Relaxed surfaces of NbO2 (I41/a)

Miller indices refer to the conventional cell with roughly a = 13.7 Å, c = 6.0 Å. A slab's termination, or an adsorbate's site, needn't be the most stable one. Unless it was free, the lattice is the bulk crystal's, which may come from another functional.

A (001) slab with O4 beyond the crystal's formula (56 Nb and 116 O atoms), relaxed in r2SCAN:
172
Lattice="13.728 0 0 0 13.728 0 0 0 25.3846" pbc="T T F"
O 11.887 10.01 7.243
O 1.798 10.629 7.244
O 4.394 1.701 7.426
O 9.291 5.21 7.425
O 11.948 0.176 7.531
O 1.737 6.734 7.531
O 11.832 3.327 7.553
O 1.852 3.585 7.553
O 11.799 7.112 7.728
O 1.886 13.527 7.729
Nb 2.229 1.658 7.913
Nb 11.455 5.254 7.912
Nb 1.702 8.743 7.867
Nb 11.983 11.896 7.867
Nb 11.91 1.728 8.595
Nb 1.775 5.183 8.596
O 7.202 8.502 8.676
O 6.483 12.136 8.675
Nb 11.76 8.834 8.758
Nb 1.925 11.805 8.758
O 7.126 1.762 8.898
O 6.559 5.15 8.899
O 3.413 8.693 8.893
O 10.271 11.943 8.892
Nb 5.3 1.706 9.032
O 0.196 1.765 8.977
O 13.489 5.148 8.977
Nb 8.386 5.205 9.032
O 0.098 8.759 9.006
O 13.587 11.88 9.006
O 10.101 1.746 9.109
O 3.584 5.166 9.109
O 9.935 8.704 9.123
O 3.75 11.935 9.124
Nb 5.358 8.62 9.307
Nb 8.327 12.019 9.308
O 3.237 1.687 9.534
O 10.449 5.226 9.534
Nb 8.295 8.508 10.285
Nb 1.741 8.799 10.312
Nb 11.944 11.84 10.312
Nb 5.39 12.131 10.285
O 12.019 0.303 10.412
O 5.167 3.124 10.371
O 8.519 3.788 10.371
O 1.666 6.609 10.413
O 5.194 7.025 10.426
O 8.493 13.615 10.425
O 5.228 0.343 10.493
Nb 8.616 1.832 10.474
Nb 1.56 1.993 10.457
O 12.074 3.03 10.486
O 1.611 3.882 10.486
Nb 12.126 4.918 10.457
Nb 5.069 5.079 10.474
O 8.457 6.569 10.492
O 5.338 10.209 10.534
O 8.347 10.43 10.535
O 12.059 7.138 10.571
O 11.95 9.838 10.616
O 1.736 10.801 10.616
O 1.627 13.5 10.57
O 7.015 1.822 11.805
O 6.67 5.09 11.806
Nb 5.367 8.59 11.804
Nb 8.318 12.05 11.804
Nb 12.059 1.415 11.944
O 10.042 1.749 11.931
O 3.642 5.162 11.931
Nb 1.626 5.497 11.945
O 3.15 8.626 11.93
O 10.535 12.013 11.93
Nb 12.188 8.335 11.951
O 9.992 8.515 12.007
O 0.368 8.591 11.977
O 13.317 12.049 11.976
O 3.693 12.125 12.007
Nb 1.498 12.305 11.951
O 0.268 1.729 12.076
O 3.105 1.833 12.055
O 10.581 5.079 12.055
O 13.417 5.183 12.076
O 7.314 8.542 12.12
O 6.37 12.097 12.12
Nb 5.04 1.8 12.217
Nb 8.646 5.113 12.217
Nb 8.498 1.652 13.226
Nb 5.187 5.26 13.226
O 11.929 2.984 13.322
O 1.756 3.927 13.322
O 11.902 0.306 13.436
O 1.783 6.605 13.436
O 5.219 7.195 13.387
O 5.116 10.031 13.366
O 8.568 10.609 13.366
O 8.465 13.446 13.387
O 5.137 0.255 13.511
O 8.549 6.657 13.511
O 12.011 7.148 13.512
Nb 8.883 8.673 13.498
Nb 1.963 8.801 13.492
O 11.977 9.93 13.466
O 1.707 10.71 13.466
Nb 11.721 11.839 13.491
Nb 4.802 11.967 13.498
O 1.672 13.492 13.512
Nb 1.708 1.98 13.638
O 5.209 3.285 13.636
O 8.476 3.628 13.635
Nb 11.976 4.931 13.638
O 0.46 8.563 14.827
O 13.225 12.077 14.826
O 9.956 1.841 14.948
O 0.089 1.952 14.909
O 13.596 4.96 14.908
O 3.729 5.071 14.948
O 3.161 8.673 14.871
O 10.525 11.968 14.872
Nb 5.221 1.683 14.967
O 3.274 1.807 15.016
O 10.411 5.105 15.017
Nb 8.465 5.229 14.968
O 9.995 8.632 15.03
Nb 5.38 8.74 14.986
O 7.269 8.687 14.956
Nb 8.305 11.901 14.986
O 3.689 12.008 15.03
O 6.416 11.952 14.956
O 7.175 1.78 15.072
O 6.51 5.132 15.072
Nb 12.186 8.557 15.13
Nb 1.499 12.082 15.131
Nb 11.896 2.003 15.157
Nb 1.79 4.909 15.157
O 5.073 7.063 15.908
O 8.612 13.578 15.908
Nb 1.68 1.972 16.135
Nb 12.006 4.941 16.135
O 5.133 0.197 16.332
O 12.091 0.364 16.319
O 1.595 6.549 16.319
O 8.552 6.714 16.333
Nb 8.594 1.912 16.411
Nb 5.092 5 16.411
O 12.145 10.2 16.436
O 1.54 10.439 16.437
O 1.604 0.027 16.549
O 5.147 3.174 16.543
O 8.538 3.739 16.543
O 12.082 6.885 16.55
O 5.15 10.103 16.466
O 8.534 10.537 16.466
Nb 1.465 8.374 16.685
Nb 12.22 12.266 16.685
O 11.888 3.096 16.766
O 1.799 3.816 16.767
Nb 8.569 8.523 16.847
Nb 5.115 12.117 16.847
Nb 5.044 8.069 17.53
Nb 8.64 12.571 17.53
Nb 12.129 8.597 17.575
Nb 1.556 12.044 17.576
O 3.186 8.414 17.714
O 10.499 12.227 17.713
O 6.971 8.446 17.89
O 10.121 8.561 17.911
O 3.564 12.079 17.911
O 6.714 12.195 17.89
O 8.599 1.007 18.017
O 5.087 5.905 18.017
O 0.287 8.5 18.199
O 13.398 12.14 18.199

A (001) slab with O6 beyond the crystal's formula (58 Nb and 122 O atoms), relaxed in r2SCAN:
180
Lattice="13.728 0 0 0 13.728 0 0 0 25.6165" pbc="T T F"
O 7.012 1.772 7.268
O 3.557 5.209 7.326
O 7.96 7.452 7.404
O 3.865 11.906 7.389
O 10.431 12.032 7.356
O 6.664 12.012 7.512
O 0.082 1.659 7.563
O 3.169 1.724 7.6
O 9.961 1.702 7.716
O 10.293 5.21 7.67
O 13.368 5.205 7.684
O 10.274 8.822 7.676
O 6.454 5.165 7.78
Nb 5.152 1.745 7.939
Nb 8.566 12.04 7.929
Nb 11.817 1.72 7.978
Nb 1.641 5.183 7.974
Nb 8.333 5.589 7.994
Nb 5.066 11.885 8.593
Nb 1.619 1.542 8.667
Nb 8.922 8.528 8.667
Nb 8.164 1.826 8.812
Nb 4.778 5.276 8.761
Nb 11.835 5.361 8.769
O 1.686 6.914 8.923
O 8.369 10.386 9.009
O 1.698 10.576 9.006
Nb 11.372 11.913 9.039
O 5.159 0.123 9.064
O 11.997 0.125 9.133
O 5.008 3.355 9.134
O 1.662 3.592 9.087
O 5.211 9.956 9.139
O 1.707 13.483 9.139
O 8.47 13.606 9.138
O 11.976 3.254 9.159
O 8.495 3.662 9.161
O 5.072 7.146 9.206
O 11.902 7.114 9.271
O 11.963 10.215 9.29
O 8.904 6.653 9.505
Nb 1.73 8.784 9.508
Nb 5.305 1.727 10.405
Nb 1.744 5.218 10.44
Nb 5.316 8.603 10.38
Nb 8.664 11.988 10.446
O 0.392 1.751 10.506
O 3.122 1.77 10.519
O 3.841 11.91 10.539
Nb 1.655 11.998 10.475
Nb 11.876 1.724 10.578
O 10.665 5.019 10.615
Nb 8.37 5.101 10.637
O 3.836 5.236 10.621
O 9.917 8.707 10.626
O 6.599 11.974 10.628
O 7.29 1.727 10.658
O 10.038 1.677 10.672
O 6.528 5.201 10.733
O 13.374 5.174 10.667
O 7.219 8.509 10.675
O 0.157 8.589 10.682
O 3.287 8.587 10.711
Nb 11.879 8.635 10.679
O 13.55 12.031 10.725
O 10.622 12.165 10.824
Nb 1.778 1.879 11.809
Nb 5.223 12.105 11.879
O 5.152 0.295 12.009
O 5.136 3.131 12.036
Nb 11.966 5.08 11.963
Nb 1.723 8.525 12.046
O 12.003 10.164 12.049
O 1.853 13.573 12.005
O 12.173 0.413 12.146
O 8.628 3.669 12.137
O 1.765 3.848 12.089
O 1.733 6.528 12.143
O 11.945 7.073 12.134
Nb 8.552 8.49 12.148
O 5.221 9.851 12.114
O 8.581 10.625 12.098
O 8.56 13.373 12.126
O 12.1 3.072 12.163
Nb 5.035 5.052 12.209
O 8.643 6.549 12.155
O 5.194 7.208 12.155
O 1.802 10.499 12.183
Nb 8.65 1.691 12.271
Nb 12.14 12.162 12.253
Nb 1.908 12.085 13.304
Nb 12.056 8.633 13.406
O 7.084 1.667 13.537
O 0.448 1.802 13.5
O 3.113 1.786 13.483
O 6.528 5.165 13.492
O 6.538 11.939 13.486
Nb 8.564 11.941 13.548
O 3.869 11.954 13.494
O 10.569 12.092 13.546
O 10.198 1.647 13.57
O 10.653 5.094 13.617
O 3.766 5.194 13.614
O 13.405 5.162 13.618
Nb 5.075 8.515 13.564
O 0.275 8.587 13.623
O 7.298 8.62 13.601
O 9.946 8.649 13.551
O 13.67 12.096 13.604
Nb 5.098 1.737 13.676
Nb 8.582 5.133 13.722
O 3.164 8.546 13.66
Nb 12.202 1.785 13.813
Nb 1.613 5.189 13.764
O 5.181 0.135 14.88
Nb 12.109 11.87 14.88
Nb 8.659 1.598 14.984
O 5.21 3.219 15.029
O 8.571 6.732 15.042
O 11.943 7.274 15.004
O 5.24 9.909 14.999
O 12.001 10.007 14.987
O 1.736 10.722 14.961
O 8.644 10.66 15.031
O 1.83 13.448 14.963
O 12.189 0.374 15.106
Nb 1.768 1.557 15.074
O 12.073 3.11 15.115
O 8.622 3.544 15.077
O 1.774 3.827 15.1
O 1.764 6.533 15.062
O 5.308 7.195 15.122
Nb 5.204 11.826 15.094
O 8.512 13.323 15.106
Nb 12.008 5.279 15.245
Nb 1.714 8.732 15.213
Nb 5.358 5.195 15.333
Nb 8.612 8.718 15.329
Nb 8.432 5.134 16.219
O 10.602 12.183 16.248
Nb 5.36 1.47 16.375
O 10.137 1.556 16.423
O 7.131 1.779 16.422
O 3.593 11.873 16.406
O 0.237 1.672 16.514
O 3.31 1.809 16.494
O 3.791 5.131 16.505
O 0.109 8.42 16.535
O 10.053 8.53 16.522
O 3.341 8.64 16.538
O 13.651 5.124 16.572
O 7.235 8.688 16.563
O 6.739 11.871 16.584
O 13.452 11.901 16.563
O 10.338 5.138 16.722
O 6.591 5.1 16.81
Nb 11.936 8.148 16.843
Nb 1.579 11.594 16.772
Nb 1.958 5.044 16.938
Nb 8.632 12.357 16.943
Nb 11.879 1.518 16.966
Nb 5.299 8.591 17.039
Nb 1.792 1.51 17.669
Nb 12.056 5.125 17.707
Nb 1.745 8.593 17.68
Nb 5.083 12.084 17.66
Nb 11.528 11.733 17.832
O 12.033 9.941 17.919
O 1.814 13.383 17.89
O 5.063 0.222 17.984
O 12.009 3.098 17.989
O 1.807 6.605 17.995
O 8.315 13.678 17.956
O 1.827 3.546 18.063
O 5.146 10.194 18.144
O 11.984 13.701 18.098
O 5.24 7.373 18.229
O 1.711 10.473 18.325
O 12.023 7.008 18.374
O 9.771 11.506 18.412

A (001) slab with O6 beyond the crystal's formula (58 Nb and 122 O atoms, net moment 0.9 μB), relaxed in r2SCAN:
180
Lattice="13.728 0 0 0 13.728 0 0 0 25.6165" pbc="T T F"
O 7.022 1.761 7.231
O 3.545 5.24 7.306
O 7.968 7.458 7.408
O 3.854 11.924 7.398
O 10.418 12.022 7.361
O 6.651 12.022 7.522
O 0.082 1.657 7.563
O 3.165 1.723 7.568
O 9.962 1.698 7.708
O 10.291 5.221 7.674
O 13.358 5.214 7.666
O 10.279 8.829 7.695
O 6.452 5.183 7.753
Nb 5.158 1.746 7.885
Nb 8.555 12.034 7.938
Nb 11.814 1.714 7.977
Nb 1.627 5.204 7.959
Nb 8.337 5.591 7.999
Nb 5.053 11.905 8.604
Nb 1.628 1.545 8.653
Nb 4.78 5.281 8.724
Nb 8.923 8.528 8.679
Nb 8.152 1.82 8.796
Nb 11.838 5.36 8.77
O 1.674 6.93 8.918
O 5.153 0.143 9.042
O 8.352 10.381 9.016
O 1.705 10.583 9.016
Nb 11.358 11.911 9.045
O 11.986 0.12 9.136
O 4.999 3.366 9.072
O 1.66 3.607 9.064
O 8.488 3.658 9.141
O 5.209 9.969 9.116
O 1.715 13.49 9.138
O 8.466 13.607 9.138
O 11.969 3.254 9.153
O 5.071 7.145 9.212
O 11.902 7.112 9.278
O 11.966 10.217 9.306
O 8.892 6.651 9.518
Nb 1.728 8.792 9.518
Nb 5.3 1.755 10.345
Nb 1.73 5.215 10.426
Nb 5.311 8.626 10.355
O 0.383 1.757 10.499
O 3.109 1.788 10.494
Nb 1.666 12.007 10.481
Nb 8.651 11.988 10.457
O 7.276 1.736 10.638
Nb 11.859 1.725 10.578
O 10.65 5.013 10.615
Nb 8.379 5.078 10.636
O 3.824 5.202 10.598
O 9.911 8.704 10.643
O 3.856 11.941 10.559
O 10.025 1.679 10.677
O 6.525 5.19 10.722
O 13.361 5.169 10.657
O 7.207 8.51 10.681
O 0.165 8.594 10.71
O 3.299 8.598 10.71
Nb 11.889 8.632 10.685
O 6.586 11.999 10.651
O 13.567 12.037 10.74
O 10.612 12.156 10.83
Nb 1.764 1.871 11.796
Nb 5.225 12.202 11.914
O 5.146 0.374 11.981
O 5.143 3.135 12.006
Nb 11.955 5.078 11.961
O 1.86 13.583 12.014
O 12.161 0.422 12.146
O 8.616 3.643 12.129
O 1.749 3.848 12.076
O 1.751 6.521 12.134
O 11.939 7.062 12.141
O 5.181 7.248 12.143
Nb 1.746 8.525 12.057
Nb 8.553 8.47 12.14
O 5.233 9.882 12.106
O 11.991 10.159 12.069
O 8.565 10.621 12.112
O 8.549 13.37 12.111
O 12.088 3.071 12.165
Nb 5.036 5.35 12.159
O 8.62 6.523 12.17
O 1.822 10.504 12.183
Nb 8.63 1.652 12.277
Nb 12.139 12.159 12.254
Nb 1.923 12.085 13.311
Nb 12.07 8.626 13.41
O 0.44 1.791 13.498
O 3.097 1.822 13.483
Nb 5.082 1.998 13.533
O 6.512 5.115 13.47
O 9.936 8.623 13.547
O 3.882 11.996 13.515
O 6.54 12.021 13.522
O 10.56 12.1 13.549
O 10.172 1.64 13.586
O 7.07 1.657 13.575
O 10.638 5.076 13.62
O 3.787 5.161 13.587
O 13.406 5.153 13.613
O 0.292 8.578 13.621
O 7.275 8.619 13.595
Nb 8.576 11.918 13.57
O 13.68 12.091 13.596
Nb 8.575 5.093 13.718
Nb 1.608 5.167 13.741
O 3.199 8.578 13.652
Nb 5.122 8.755 13.651
Nb 12.187 1.773 13.806
O 5.063 0.329 14.765
Nb 12.117 11.874 14.871
Nb 8.615 1.564 14.985
O 5.203 3.145 14.986
O 1.78 6.52 15.034
O 8.582 6.716 15.026
O 11.948 7.266 15.004
O 5.243 10.017 15.022
O 12.001 10.003 14.973
O 8.648 10.629 15.014
O 1.757 10.718 14.961
O 1.82 13.441 14.97
O 12.179 0.369 15.112
Nb 1.769 1.552 15.066
O 12.066 3.103 15.107
O 8.569 3.517 15.118
O 1.779 3.811 15.088
O 5.318 7.196 15.112
O 8.534 13.298 15.144
Nb 12.004 5.264 15.241
Nb 1.737 8.718 15.203
Nb 5.221 12.098 15.176
Nb 5.359 5.258 15.273
Nb 8.638 8.688 15.325
Nb 8.419 5.13 16.214
O 10.619 12.151 16.26
O 7.022 1.597 16.395
O 10.125 1.557 16.436
O 3.798 5.118 16.448
O 0.239 1.665 16.505
O 3.353 1.697 16.498
O 0.127 8.406 16.527
O 10.064 8.519 16.533
O 3.363 8.613 16.528
O 7.243 8.646 16.546
O 3.585 11.91 16.47
Nb 5.306 1.092 16.58
O 13.655 5.111 16.565
O 13.457 11.89 16.562
O 10.333 5.131 16.719
O 6.82 11.81 16.696
O 6.561 5.054 16.76
Nb 11.953 8.136 16.842
Nb 1.589 11.583 16.771
Nb 1.972 5.034 16.91
Nb 11.865 1.509 16.961
Nb 5.319 8.547 17.045
Nb 8.663 12.357 17.003
Nb 1.784 1.503 17.666
Nb 12.056 5.108 17.7
Nb 1.762 8.579 17.668
Nb 5.105 12.017 17.703
Nb 11.562 11.718 17.834
O 12.057 9.924 17.919
O 1.777 13.382 17.903
O 12.017 3.09 17.987
O 1.864 3.531 18.035
O 1.83 6.588 17.974
O 8.392 13.695 18.005
O 5.165 10.12 18.149
O 11.99 13.693 18.094
O 5.263 7.316 18.223
O 5.128 0.154 18.26
O 1.718 10.457 18.32
O 12.04 6.994 18.368
O 9.811 11.494 18.444

A (110) slab (32 Nb and 64 O atoms), relaxed in r2SCAN:
96
Lattice="5.9903 0 0 2.9952 9.7072 0 0 0 36.3715" pbc="T T F"
O 6.006 7.506 7.227
O 2.964 8.208 7.584
Nb 4.578 7.598 8.51
Nb 7.379 7.655 8.586
O 2.957 6.474 9.349
O 5.956 6.569 9.642
O 4.458 9.222 9.661
O 7.454 9.216 9.799
O 1.364 4.127 9.99
O 4.563 4.143 9.986
Nb 2.957 4.861 10.566
Nb 2.843 0.101 11.056
Nb 3.073 9.666 11.128
Nb 5.94 5.097 11.188
O 4.495 1.152 11.795
O 1.398 1.323 11.778
O 4.257 5.924 11.836
O 7.65 5.899 11.8
O 2.968 3.572 12.215
O 5.964 8.379 12.198
O 2.98 8.303 12.324
O 5.937 3.617 12.429
Nb 4.285 2.505 13.298
Nb 7.252 7.131 13.302
Nb 1.626 2.651 13.436
Nb 4.664 7.194 13.381
O 6.01 1.455 14.185
O 2.91 1.372 14.346
O 2.947 6.25 14.342
O 6.031 6.144 14.524
O 7.454 8.684 14.576
O 4.526 8.702 14.715
O 4.568 3.759 14.772
O 1.472 3.912 14.836
Nb 5.857 0.084 15.545
Nb 3.158 4.959 15.756
Nb 6.134 9.64 15.807
Nb 5.834 4.774 15.972
O 1.451 0.939 16.663
O 4.614 1.118 16.746
O 7.497 5.842 16.824
O 4.513 5.975 16.907
O 2.915 3.46 17.087
O 3.005 8.394 17.062
O 5.997 8.319 17.197
O 6.04 3.365 17.258
Nb 1.667 2.248 18.081
Nb 7.659 7.267 18.138
Nb 4.322 2.44 18.233
Nb 4.323 7.459 18.291
O 5.94 6.342 19.114
O 5.984 1.388 19.174
O 2.985 1.313 19.31
O 3.076 6.247 19.285
O 1.478 3.733 19.464
O 4.483 3.865 19.548
O 7.367 8.589 19.626
O 4.54 8.769 19.709
Nb 6.147 4.933 20.4
Nb 5.846 0.067 20.565
Nb 2.832 4.748 20.616
Nb 6.124 9.623 20.826
O 4.518 5.795 21.535
O 7.413 5.948 21.599
O 1.465 1.006 21.657
O 4.527 1.023 21.795
O 5.949 3.563 21.847
O 3.044 3.458 22.029
O 3.08 8.335 22.026
O 5.971 8.252 22.187
Nb 4.364 7.056 22.936
Nb 1.326 2.514 22.991
Nb 4.728 2.576 23.069
Nb 7.695 7.202 23.073
O 6.044 6.09 23.943
O 3.01 1.404 24.048
O 6.017 1.328 24.173
O 3.023 6.135 24.157
O 1.733 3.783 24.535
O 4.331 3.809 24.572
O 4.592 8.384 24.593
O 7.485 8.555 24.577
Nb 2.918 0.041 25.243
Nb 6.04 4.611 25.184
Nb 3.147 9.607 25.316
Nb 3.034 4.847 25.805
O 4.626 5.581 26.382
O 7.418 5.565 26.386
O 4.527 0.491 26.573
O 1.532 0.485 26.71
O 6.025 3.138 26.73
O 3.033 3.233 27.023
Nb 4.602 2.052 27.786
Nb 1.412 2.109 27.862
O 3.026 1.5 28.787
O 5.974 2.201 29.145

A (100) slab (48 Nb and 96 O atoms), relaxed in r2SCAN with the first 56 atoms held:
144
Lattice="5.9903 0 0 0 13.728 0 0 0 35.0177" pbc="T T F"
O 5.982 5.149 13.749
O 0.008 12.013 13.749
O 3.039 5.149 13.9
O 2.951 12.013 13.9
O 5.947 1.715 14.254
O 0.044 8.579 14.254
O 3.003 1.716 14.404
O 2.987 8.58 14.404
Nb 0.177 5.15 15.662
Nb 5.814 12.014 15.662
Nb 1.321 1.585 15.791
Nb 4.651 1.867 15.786
O 1.558 3.607 15.803
O 4.474 3.787 15.783
O 4.485 6.537 15.792
O 1.541 6.687 15.792
Nb 4.669 8.449 15.791
Nb 1.34 8.731 15.786
O 4.432 10.471 15.803
O 1.516 10.651 15.783
O 1.506 13.401 15.792
O 4.449 13.551 15.792
Nb 2.837 5.155 15.944
Nb 3.153 12.019 15.944
O 3.014 1.706 17.154
O 2.977 8.57 17.154
O 5.93 1.726 17.334
O 0.061 8.59 17.334
O 5.93 5.138 17.683
O 0.061 12.002 17.683
O 3.014 5.158 17.864
O 2.977 12.022 17.864
Nb 2.837 1.709 19.074
Nb 3.153 8.573 19.074
O 1.541 0.177 19.226
O 4.485 0.327 19.225
O 4.474 3.077 19.235
O 1.558 3.257 19.215
Nb 4.651 4.997 19.232
Nb 1.321 5.279 19.227
O 4.449 7.041 19.226
O 1.506 7.192 19.225
O 1.516 9.941 19.235
O 4.432 10.121 19.215
Nb 1.34 11.861 19.232
Nb 4.669 12.143 19.227
Nb 0.177 1.714 19.356
Nb 5.814 8.578 19.356
O 3.003 5.149 20.613
O 2.987 12.013 20.613
O 5.947 5.149 20.764
O 0.044 12.013 20.764
O 3.039 1.715 21.118
O 2.951 8.579 21.118
O 5.982 1.716 21.268
O 0.008 8.58 21.268
O 2.964 1.723 7.572
O 5.904 1.721 7.579
O 0.086 8.585 7.579
O 3.026 8.587 7.572
Nb 1.408 1.587 8.661
O 1.468 3.705 8.667
O 4.512 3.856 8.716
O 4.5 6.454 8.7
O 1.469 6.621 8.718
Nb 4.582 8.451 8.661
O 4.523 10.569 8.667
O 1.478 10.72 8.716
O 1.49 13.318 8.7
O 4.521 13.485 8.718
Nb 4.382 1.872 8.822
Nb 1.609 8.736 8.822
Nb 2.84 5.157 8.976
Nb 3.15 12.021 8.976
Nb 0.131 5.16 9.158
Nb 5.859 12.024 9.158
O 2.953 1.728 10.198
O 5.988 1.738 10.192
O 0.002 8.602 10.192
O 3.037 8.592 10.198
O 2.998 5.129 10.834
O 2.992 11.993 10.834
O 0.016 5.141 10.985
O 5.974 12.005 10.985
Nb 0.167 1.709 12.231
Nb 5.823 8.573 12.231
O 1.461 0.173 12.256
O 4.499 0.351 12.277
O 4.499 3.066 12.274
O 1.459 3.257 12.293
O 4.529 7.037 12.256
O 1.492 7.215 12.277
O 1.492 9.93 12.274
O 4.531 10.121 12.293
Nb 4.334 5.024 12.4
Nb 1.677 5.258 12.42
Nb 1.656 11.888 12.4
Nb 4.313 12.122 12.42
Nb 2.861 1.711 12.462
Nb 3.129 8.575 12.462
Nb 1.677 1.606 22.597
Nb 4.334 1.84 22.617
Nb 2.861 5.153 22.555
Nb 4.313 8.47 22.597
Nb 1.656 8.704 22.617
Nb 3.129 12.017 22.555
O 1.459 3.607 22.725
O 4.499 3.798 22.744
O 4.499 6.513 22.741
O 4.531 10.471 22.725
O 1.492 10.662 22.744
O 1.492 13.377 22.741
Nb 0.167 5.155 22.787
O 1.461 6.691 22.762
Nb 5.823 12.019 22.787
O 4.529 13.555 22.762
O 0.016 1.723 24.033
O 5.974 8.587 24.033
O 2.998 1.735 24.184
O 2.992 8.599 24.184
O 2.953 5.136 24.82
O 5.988 5.126 24.826
O 0.002 11.99 24.826
O 3.037 12 24.82
Nb 0.131 1.704 25.86
Nb 5.859 8.568 25.86
Nb 2.84 1.707 26.042
Nb 3.15 8.571 26.042
Nb 4.382 4.992 26.196
Nb 1.609 11.856 26.196
O 1.469 0.243 26.3
O 4.5 0.41 26.318
O 4.512 3.008 26.302
O 4.521 7.107 26.3
O 1.49 7.274 26.318
O 1.478 9.872 26.302
O 1.468 3.159 26.351
Nb 1.408 5.277 26.357
O 4.523 10.023 26.351
Nb 4.582 12.141 26.357
O 2.964 5.141 27.446
O 5.904 5.143 27.439
O 0.086 12.007 27.439
O 3.026 12.005 27.446

A (100) slab (48 Nb and 96 O atoms), relaxed in r2SCAN with the first 56 atoms held:
144
Lattice="5.9903 0 0 0 13.728 0 0 0 35.0229" pbc="T T F"
O 5.972 1.706 13.725
O 0.018 8.57 13.725
O 3.056 1.726 13.905
O 2.934 8.59 13.905
O 3.056 5.138 14.254
O 2.934 12.002 14.254
O 5.972 5.158 14.434
O 0.018 12.022 14.434
Nb 0.158 1.709 15.644
Nb 5.832 8.573 15.644
O 1.454 0.177 15.796
O 4.501 0.327 15.796
O 4.511 3.077 15.805
O 1.437 3.257 15.785
Nb 4.335 4.997 15.803
Nb 1.674 5.279 15.797
O 4.536 7.041 15.796
O 1.489 7.192 15.796
O 1.479 9.941 15.805
O 4.553 10.121 15.785
Nb 1.656 11.861 15.803
Nb 4.316 12.143 15.797
Nb 2.818 1.714 15.927
Nb 3.172 8.578 15.927
O 5.982 5.149 17.184
O 0.008 12.013 17.184
O 3.039 5.149 17.334
O 2.951 12.013 17.334
O 5.947 1.715 17.689
O 0.044 8.579 17.689
O 3.003 1.716 17.839
O 2.987 8.58 17.839
Nb 0.177 5.15 19.096
Nb 5.814 12.014 19.096
Nb 1.321 1.585 19.225
Nb 4.651 1.867 19.22
O 1.558 3.607 19.238
O 4.474 3.787 19.218
O 4.485 6.537 19.227
O 1.541 6.687 19.227
Nb 4.669 8.449 19.225
Nb 1.34 8.731 19.22
O 4.432 10.471 19.238
O 1.516 10.651 19.218
O 1.506 13.401 19.227
O 4.449 13.551 19.227
Nb 2.837 5.155 19.379
Nb 3.153 12.019 19.379
O 3.014 1.706 20.589
O 2.977 8.57 20.589
O 5.93 1.726 20.769
O 0.061 8.59 20.769
O 5.93 5.138 21.118
O 0.061 12.002 21.118
O 3.014 5.158 21.298
O 2.977 12.022 21.298
O 3.025 5.139 7.612
O 5.972 5.132 7.584
O 0.018 11.996 7.584
O 2.965 12.003 7.612
O 1.477 0.239 8.715
O 4.504 0.403 8.714
O 4.496 2.994 8.719
O 1.472 3.151 8.667
Nb 1.496 5.273 8.696
O 4.514 7.103 8.715
O 1.486 7.267 8.714
O 1.495 9.858 8.719
O 4.519 10.015 8.667
Nb 4.494 12.137 8.696
Nb 4.528 4.981 8.824
Nb 1.463 11.845 8.824
Nb 2.836 1.697 8.971
Nb 3.155 8.561 8.971
Nb 0.133 1.701 9.158
Nb 5.858 8.565 9.158
O 0.008 5.131 10.199
O 2.963 5.114 10.224
O 3.028 11.978 10.224
O 5.982 11.995 10.199
O 2.989 1.732 10.838
O 3.001 8.596 10.838
O 0.022 1.722 10.987
O 5.968 8.586 10.987
O 1.413 3.609 12.328
O 4.502 3.795 12.276
Nb 2.809 5.158 12.262
O 4.488 6.519 12.293
O 1.422 6.691 12.272
O 4.577 10.473 12.328
O 1.488 10.659 12.276
Nb 3.181 12.022 12.262
O 1.502 13.383 12.293
O 4.568 13.555 12.272
Nb 1.669 1.609 12.42
Nb 4.339 1.845 12.39
Nb 4.321 8.473 12.42
Nb 1.651 8.709 12.39
Nb 0.119 5.155 12.476
Nb 5.871 12.019 12.476
Nb 2.876 1.709 22.547
Nb 3.114 8.573 22.547
Nb 4.646 5.019 22.633
Nb 1.326 5.255 22.603
Nb 1.344 11.883 22.633
Nb 4.664 12.119 22.603
O 4.497 0.345 22.729
O 4.483 3.069 22.747
O 1.582 3.255 22.695
O 1.493 7.209 22.729
O 1.507 9.933 22.747
O 4.409 10.119 22.695
O 1.573 0.173 22.751
Nb 0.186 1.706 22.761
O 4.418 7.037 22.751
Nb 5.805 8.57 22.761
O 2.973 5.142 24.036
O 3.018 12.006 24.036
O 0.006 5.132 24.185
O 5.984 11.996 24.185
O 0.032 1.75 24.799
O 2.987 1.733 24.823
O 3.003 8.597 24.823
O 5.958 8.614 24.799
Nb 2.863 5.163 25.865
Nb 3.128 12.027 25.865
Nb 0.16 5.167 26.052
Nb 5.831 12.031 26.052
Nb 4.458 1.883 26.199
Nb 1.533 8.747 26.199
Nb 1.499 1.591 26.327
O 4.49 3.87 26.304
O 4.481 6.461 26.309
O 1.518 6.625 26.308
Nb 4.491 8.455 26.327
O 1.501 10.734 26.304
O 1.509 13.325 26.309
O 4.472 13.489 26.308
O 1.524 3.713 26.356
O 4.467 10.577 26.356
O 3.014 1.732 27.439
O 5.961 1.725 27.411
O 0.03 8.589 27.411
O 2.977 8.596 27.439
